Relaxed structures: Fm-3m MgO(100) on I4/m Ga2Te5(121)

8 cells of MgO(100) on 1 of Ga2Te5(121), with [03-1] along [1-11]; the film is strained by +0.1% and −1.1% in the plane and +0.5% along its normal. The learned potential PET-MAD placed the film on the substrate, for up to three pairs of terminations. DFT then relaxed up to 6 Å on each side of the interface, with the rest of the substrate held and the rest of the film rigid, and the same atoms of each slab alone.

The interface (14 Ga, 72 Mg, 72 O and 35 Te atoms), relaxed in r2SCAN+rVV10:
193
Lattice="6.6256 0 0 1.2965 10.4716 0 0 0 53.76" pbc="T T F"
Te 4.111 6.015 7.113
Te 2.813 0.033 7.542
Te 1.374 3.421 7.678
Ga 6.493 5.465 7.822
Te 5.681 1.814 7.866
Te 7.562 7.822 8.203
Ga 4.904 8.168 8.358
Ga 2.094 0.232 10.013
Te 6.044 0.561 10.333
Te 5.899 4.985 10.771
Te 1.779 6.803 10.93
Te 4.268 8.408 10.973
Te 2.836 2.398 11.358
Ga 6.865 2.735 11.679
Ga 5.089 5.203 13.267
Te 2.478 5.513 13.569
Te 2.351 9.957 13.933
Te 3.553 1.201 14.062
Te 6.051 2.916 14.191
Te 5.924 7.36 14.554
Ga 3.313 7.67 14.856
Ga 1.536 10.138 16.445
Te 5.551 10.449 16.747
Te 4.128 4.421 17.11
Te 6.626 6.136 17.239
Te 2.498 7.851 17.368
Te 1.075 1.824 17.732
Ga 5.089 2.135 18.033
Ga 3.313 4.602 19.622
Te 0.701 4.913 19.924
Te 7.2 9.357 20.288
Te 1.776 0.6 20.416
Te 4.274 2.316 20.545
Te 4.148 6.76 20.909
Ga 1.536 7.07 21.211
Ga 6.34 9.532 22.777
Te 3.757 9.89 23.123
Te 2.337 3.894 23.362
Te 4.866 5.568 23.537
Te 7.327 7.295 23.686
Te 5.915 1.23 24.114
Ga 3.248 1.642 24.361
Ga 1.714 4.223 25.941
Te 5.768 4.515 26.439
Te 6.319 0.088 26.633
Te 5.397 8.783 26.605
Te 2.592 1.925 26.841
Te 2.659 6.47 26.863
Ga 6.788 6.74 27.505
O 6.793 6.704 29.458
Mg 2.292 5.991 29.814
O 0.247 0.135 29.893
Mg 4.867 0.797 29.919
Mg 0.898 2.095 29.917
O 5.531 2.732 29.93
Mg 3.55 3.39 29.907
O 1.547 4.068 29.895
Mg 6.166 4.65 29.873
O 4.237 5.365 29.942
Mg 4.793 7.37 29.905
O 2.842 8.004 29.939
Mg 7.513 8.697 29.939
Mg 3.541 9.962 29.93
O 2.885 1.437 29.974
O 5.525 9.298 29.983
Mg 0.244 0.142 32.029
O 4.89 0.787 32.049
Mg 2.891 1.446 32.032
O 0.897 2.103 32.035
Mg 5.537 2.752 32.018
O 3.549 3.416 32.035
Mg 1.561 4.066 31.997
O 6.21 4.746 31.997
Mg 4.206 5.368 32.004
O 2.185 6.038 31.987
O 4.886 7.322 32.011
Mg 2.866 7.986 32.015
O 7.497 8.613 32.015
Mg 5.513 9.305 32.032
O 3.517 9.947 32.048
Mg 6.851 6.674 32.113
O 0.245 0.132 34.136
Mg 4.882 0.794 34.134
O 2.893 1.447 34.139
Mg 0.905 2.104 34.13
O 5.541 2.762 34.132
Mg 3.548 3.41 34.127
O 1.56 4.071 34.129
Mg 6.197 4.711 34.136
O 4.208 5.377 34.124
Mg 2.224 6.021 34.135
O 6.854 6.681 34.147
Mg 4.857 7.337 34.138
O 2.873 7.983 34.128
Mg 7.512 8.65 34.143
O 5.522 9.293 34.136
Mg 3.531 9.955 34.134
Mg 0.249 0.138 36.24
O 4.885 0.793 36.24
Mg 2.896 1.447 36.24
O 0.906 2.102 36.24
Mg 5.542 2.756 36.24
O 3.553 3.41 36.24
Mg 1.563 4.065 36.24
O 6.2 4.719 36.24
Mg 4.21 5.374 36.24
O 2.221 6.028 36.24
Mg 6.857 6.683 36.24
O 4.867 7.337 36.24
Mg 2.878 7.992 36.24
O 7.514 8.646 36.24
Mg 5.525 9.301 36.24
O 3.535 9.955 36.24
O 0.249 0.138 38.343
Mg 4.885 0.793 38.343
O 2.896 1.447 38.343
Mg 0.906 2.102 38.343
O 5.542 2.756 38.343
Mg 3.553 3.41 38.343
O 1.563 4.065 38.343
Mg 6.2 4.719 38.343
O 4.21 5.374 38.343
Mg 2.221 6.028 38.343
O 6.857 6.683 38.343
Mg 4.867 7.337 38.343
O 2.878 7.992 38.343
Mg 7.514 8.646 38.343
O 5.525 9.301 38.343
Mg 3.535 9.955 38.343
Mg 0.249 0.138 40.446
O 4.885 0.793 40.446
Mg 2.896 1.447 40.446
O 0.906 2.102 40.446
Mg 5.542 2.756 40.446
O 3.553 3.41 40.446
Mg 1.563 4.065 40.446
O 6.2 4.719 40.446
Mg 4.21 5.374 40.446
O 2.221 6.028 40.446
Mg 6.857 6.683 40.446
O 4.867 7.337 40.446
Mg 2.878 7.992 40.446
O 7.514 8.646 40.446
Mg 5.525 9.301 40.446
O 3.535 9.955 40.446
O 0.247 0.137 42.533
O 2.894 1.446 42.533
O 5.54 2.755 42.533
O 1.562 4.064 42.533
O 4.208 5.373 42.533
O 6.855 6.682 42.533
O 2.876 7.991 42.533
O 5.522 9.3 42.533
Mg 4.883 0.791 42.551
Mg 0.904 2.1 42.551
Mg 3.55 3.409 42.551
Mg 6.197 4.718 42.551
Mg 2.218 6.027 42.551
Mg 4.865 7.336 42.551
Mg 7.511 8.645 42.551
Mg 3.533 9.954 42.551
O 4.882 0.791 44.631
O 0.903 2.1 44.631
O 3.55 3.409 44.631
O 6.196 4.718 44.631
O 2.217 6.027 44.631
O 4.864 7.336 44.631
O 7.511 8.645 44.631
O 3.532 9.954 44.631
Mg 0.246 0.136 44.65
Mg 2.893 1.445 44.65
Mg 5.539 2.754 44.65
Mg 1.56 4.063 44.65
Mg 4.207 5.372 44.65
Mg 6.854 6.681 44.65
Mg 2.875 7.99 44.65
Mg 5.521 9.299 44.65
Mg 4.882 0.79 46.743
Mg 0.903 2.099 46.743
Mg 3.549 3.408 46.743
Mg 6.196 4.717 46.743
Mg 2.217 6.026 46.743
Mg 4.864 7.335 46.743
Mg 7.51 8.644 46.743
Mg 3.531 9.953 46.743
O 0.246 0.137 46.759
O 2.892 1.445 46.759
O 5.539 2.754 46.759
O 1.56 4.063 46.759
O 4.207 5.372 46.759
O 6.853 6.681 46.759
O 2.874 7.99 46.759
O 5.521 9.299 46.759

The strained slab of Fm-3m MgO(100) alone (72 Mg and 72 O atoms), relaxed in r2SCAN+rVV10:
144
Lattice="6.6256 0 0 1.2965 10.4716 0 0 0 30.24" pbc="T T F"
O 0.324 0.163 6.673
Mg 4.96 0.817 6.713
O 2.971 1.471 6.673
Mg 0.981 2.126 6.713
O 5.618 2.78 6.673
Mg 3.628 3.435 6.713
O 1.639 4.089 6.673
Mg 6.275 4.744 6.713
O 4.285 5.398 6.673
Mg 2.296 6.053 6.713
O 6.932 6.707 6.673
Mg 4.942 7.362 6.713
O 2.953 8.016 6.673
Mg 7.589 8.671 6.713
O 5.6 9.325 6.673
Mg 3.61 9.98 6.713
Mg 0.324 0.163 8.8
O 4.96 0.817 8.806
Mg 2.971 1.472 8.8
O 0.982 2.126 8.806
Mg 5.618 2.78 8.8
O 3.628 3.435 8.806
Mg 1.639 4.089 8.8
O 6.275 4.744 8.806
Mg 4.285 5.398 8.8
O 2.296 6.053 8.806
Mg 6.932 6.707 8.8
O 4.943 7.362 8.806
Mg 2.953 8.016 8.8
O 7.589 8.671 8.806
Mg 5.6 9.325 8.8
O 3.61 9.98 8.806
O 0.325 0.163 10.91
Mg 4.961 0.817 10.911
O 2.971 1.472 10.91
Mg 0.982 2.126 10.911
O 5.618 2.781 10.91
Mg 3.628 3.435 10.911
O 1.639 4.089 10.91
Mg 6.275 4.744 10.911
O 4.286 5.398 10.91
Mg 2.296 6.053 10.911
O 6.932 6.707 10.91
Mg 4.943 7.362 10.911
O 2.953 8.016 10.91
Mg 7.589 8.671 10.911
O 5.6 9.325 10.91
Mg 3.611 9.98 10.911
Mg 0.325 0.163 13.017
O 4.961 0.817 13.017
Mg 2.972 1.472 13.017
O 0.982 2.126 13.017
Mg 5.618 2.781 13.017
O 3.629 3.435 13.017
Mg 1.639 4.09 13.017
O 6.275 4.744 13.017
Mg 4.286 5.399 13.017
O 2.296 6.053 13.017
Mg 6.933 6.707 13.017
O 4.943 7.362 13.017
Mg 2.954 8.016 13.017
O 7.59 8.671 13.017
Mg 5.6 9.325 13.017
O 3.611 9.98 13.017
O 0.325 0.163 15.12
Mg 4.961 0.817 15.12
O 2.972 1.472 15.12
Mg 0.982 2.126 15.12
O 5.618 2.781 15.12
Mg 3.629 3.435 15.12
O 1.639 4.09 15.12
Mg 6.275 4.744 15.12
O 4.286 5.399 15.12
Mg 2.296 6.053 15.12
O 6.933 6.707 15.12
Mg 4.943 7.362 15.12
O 2.954 8.016 15.12
Mg 7.59 8.671 15.12
O 5.6 9.325 15.12
Mg 3.611 9.98 15.12
Mg 0.325 0.163 17.223
O 4.961 0.817 17.223
Mg 2.972 1.472 17.223
O 0.982 2.126 17.223
Mg 5.618 2.781 17.223
O 3.629 3.435 17.223
Mg 1.639 4.09 17.223
O 6.275 4.744 17.223
Mg 4.286 5.399 17.223
O 2.296 6.053 17.223
Mg 6.933 6.707 17.223
O 4.943 7.362 17.223
Mg 2.954 8.016 17.223
O 7.59 8.671 17.223
Mg 5.6 9.325 17.223
O 3.611 9.98 17.223
O 0.323 0.162 19.311
Mg 4.958 0.816 19.328
O 2.969 1.471 19.311
Mg 0.979 2.125 19.328
O 5.616 2.78 19.311
Mg 3.626 3.434 19.328
O 1.637 4.089 19.311
Mg 6.273 4.743 19.328
O 4.284 5.398 19.311
Mg 2.294 6.052 19.328
O 6.931 6.707 19.311
Mg 4.941 7.361 19.328
O 2.952 8.016 19.311
Mg 7.587 8.67 19.328
O 5.598 9.325 19.311
Mg 3.608 9.979 19.328
Mg 0.322 0.161 21.427
O 4.957 0.816 21.409
Mg 2.968 1.47 21.427
O 0.979 2.125 21.409
Mg 5.615 2.779 21.427
O 3.625 3.434 21.409
Mg 1.636 4.088 21.427
O 6.272 4.743 21.409
Mg 4.283 5.397 21.427
O 2.293 6.052 21.409
Mg 6.929 6.706 21.427
O 4.94 7.361 21.409
Mg 2.951 8.014 21.427
O 7.586 8.67 21.409
Mg 5.597 9.323 21.427
O 3.607 9.979 21.409
O 0.321 0.161 23.536
Mg 4.957 0.815 23.521
O 2.968 1.47 23.536
Mg 0.978 2.124 23.521
O 5.615 2.779 23.536
Mg 3.625 3.433 23.521
O 1.636 4.088 23.536
Mg 6.272 4.742 23.521
O 4.282 5.397 23.536
Mg 2.293 6.051 23.521
O 6.929 6.706 23.536
Mg 4.94 7.36 23.521
O 2.95 8.015 23.536
Mg 7.586 8.669 23.521
O 5.597 9.324 23.536
Mg 3.607 9.978 23.521
